Relaxed structures: MgTiO3

In MgTiO3, one Ti atom in 8 was replaced by Cr, Ru or Pt. All runs used one cell of 40 atoms, in which the atoms and the lattice relaxed.

Cr substituting for Ti in MgTiO3 (R3c), 1 in 8, spin-polarized, relaxed in r2SCAN:
{"group": "R3", "cell": {"a": 10.121, "c": 13.689}, "sites": [["Cr", "3a", 0, 0, 0.2114], ["Mg", "3a", 0, 0, 0.001], ["Mg", "3a", 0, 0, 0.5003], ["Mg", "9b", 0.0014, 0.5001, 0.9997], ["Mg", "9b", 0.1675, 0.3357, 0.8344], ["O", "9b", 0.0056, 0.317, 0.942], ["O", "9b", 0.0066, 0.1883, 0.4413], ["O", "9b", 0.007, 0.688, 0.4404], ["O", "9b", 0.0078, 0.8185, 0.9412], ["O", "9b", 0.0138, 0.8539, 0.6073], ["O", "9b", 0.0164, 0.1591, 0.1096], ["O", "9b", 0.1692, 0.1487, 0.2741], ["O", "9b", 0.1734, 0.0206, 0.7744], ["Ti", "3a", 0, 0, 0.715], ["Ti", "9b", 0.1661, 0.8328, 0.5478], ["Ti", "9b", 0.1668, 0.833, 0.0478]]}

Cr substituting for Ti in MgTiO3 (R3c), 1 in 8, spin-polarized, relaxed in PBEsol:
{"group": "R3", "cell": {"a": 10.119, "c": 13.639}, "sites": [["Cr", "3a", 0, 0, 0.2102], ["Mg", "3a", 0, 0, 0.0003], ["Mg", "3a", 0, 0, 0.4994], ["Mg", "9b", 0.0015, 0.5003, 0.9988], ["Mg", "9b", 0.1677, 0.3359, 0.8336], ["O", "9b", 0.0058, 0.3161, 0.9423], ["O", "9b", 0.0068, 0.1894, 0.4417], ["O", "9b", 0.007, 0.6891, 0.4408], ["O", "9b", 0.0077, 0.8174, 0.9416], ["O", "9b", 0.0149, 0.855, 0.6077], ["O", "9b", 0.018, 0.1592, 0.1103], ["O", "9b", 0.1689, 0.1471, 0.2744], ["O", "9b", 0.1733, 0.0216, 0.7748], ["Ti", "3a", 0, 0, 0.7147], ["Ti", "9b", 0.1662, 0.8327, 0.5475], ["Ti", "9b", 0.1671, 0.8328, 0.0474]]}

Ru substituting for Ti in MgTiO3 (R3c), 1 in 8, spin-polarized, relaxed in r2SCAN:
{"group": "R3", "cell": {"a": 10.147, "c": 13.737}, "sites": [["Mg", "3a", 0, 0, 0.5013], ["Mg", "3a", 0, 0, 0.998], ["Mg", "9b", 0, 0.5001, 0.5014], ["Mg", "9b", 0.166, 0.3341, 0.3339], ["O", "9b", 0.0061, 0.8186, 0.941], ["O", "9b", 0.0063, 0.318, 0.9415], ["O", "9b", 0.0069, 0.1878, 0.4415], ["O", "9b", 0.007, 0.6879, 0.4416], ["O", "9b", 0.0145, 0.1608, 0.1079], ["O", "9b", 0.0149, 0.855, 0.608], ["O", "9b", 0.1732, 0.0212, 0.7746], ["O", "9b", 0.1766, 0.1552, 0.2764], ["Ru", "3a", 0, 0, 0.2037], ["Ti", "3a", 0, 0, 0.7153], ["Ti", "9b", 0.0001, 0.5001, 0.2152], ["Ti", "9b", 0.1674, 0.8281, 0.0465]]}

Ru substituting for Ti in MgTiO3 (R3c), 1 in 8, spin-polarized, relaxed in PBEsol:
{"group": "R3", "cell": {"a": 10.147, "c": 13.687}, "sites": [["Mg", "3a", 0, 0, 0.5004], ["Mg", "3a", 0, 0, 0.9973], ["Mg", "9b", 0.0001, 0.5, 0.5006], ["Mg", "9b", 0.166, 0.334, 0.3331], ["O", "9b", 0.0061, 0.3167, 0.942], ["O", "9b", 0.0061, 0.8175, 0.9414], ["O", "9b", 0.0069, 0.6887, 0.4419], ["O", "9b", 0.0071, 0.189, 0.4418], ["O", "9b", 0.0158, 0.8559, 0.6084], ["O", "9b", 0.016, 0.1612, 0.1085], ["O", "9b", 0.1732, 0.0222, 0.775], ["O", "9b", 0.1758, 0.1535, 0.2766], ["Ru", "3a", 0, 0, 0.2031], ["Ti", "3a", 0, 0, 0.715], ["Ti", "9b", 0.0002, 0.5002, 0.2149], ["Ti", "9b", 0.1675, 0.8281, 0.0462]]}

Pt substituting for Ti in MgTiO3 (R3c), 1 in 8, relaxed in r2SCAN:
{"group": "R3", "cell": {"a": 10.159, "c": 13.734}, "sites": [["Mg", "3a", 0, 0, 0.5018], ["Mg", "3a", 0, 0, 0.9981], ["Mg", "9b", 0.0007, 0.5011, 0.5017], ["Mg", "9b", 0.1658, 0.3346, 0.3338], ["O", "9b", 0.0055, 0.8185, 0.941], ["O", "9b", 0.0063, 0.3176, 0.9421], ["O", "9b", 0.0067, 0.1874, 0.4416], ["O", "9b", 0.0071, 0.6882, 0.4415], ["O", "9b", 0.0127, 0.1612, 0.1075], ["O", "9b", 0.0153, 0.8554, 0.6083], ["O", "9b", 0.1733, 0.0214, 0.7748], ["O", "9b", 0.1745, 0.6876, 0.9428], ["Pt", "3a", 0, 0, 0.2009], ["Ti", "3a", 0, 0, 0.7155], ["Ti", "9b", 0.1666, 0.3335, 0.549], ["Ti", "9b", 0.1678, 0.826, 0.0462]]}

Pt substituting for Ti in MgTiO3 (R3c), 1 in 8, relaxed in PBEsol:
{"group": "R3", "cell": {"a": 10.16, "c": 13.688}, "sites": [["Mg", "3a", 0, 0, 0.5009], ["Mg", "3a", 0, 0, 0.9971], ["Mg", "9b", 0.001, 0.5012, 0.5009], ["Mg", "9b", 0.1658, 0.3346, 0.333], ["O", "9b", 0.0056, 0.8174, 0.9413], ["O", "9b", 0.006, 0.3162, 0.9426], ["O", "9b", 0.0068, 0.1886, 0.4421], ["O", "9b", 0.0069, 0.6891, 0.4418], ["O", "9b", 0.0138, 0.1614, 0.1079], ["O", "9b", 0.0163, 0.8563, 0.6087], ["O", "9b", 0.1733, 0.0225, 0.7752], ["O", "9b", 0.1758, 0.6883, 0.943], ["Pt", "3a", 0, 0, 0.2008], ["Ti", "3a", 0, 0, 0.7152], ["Ti", "9b", 0.1666, 0.3333, 0.5487], ["Ti", "9b", 0.1679, 0.8262, 0.0459]]}
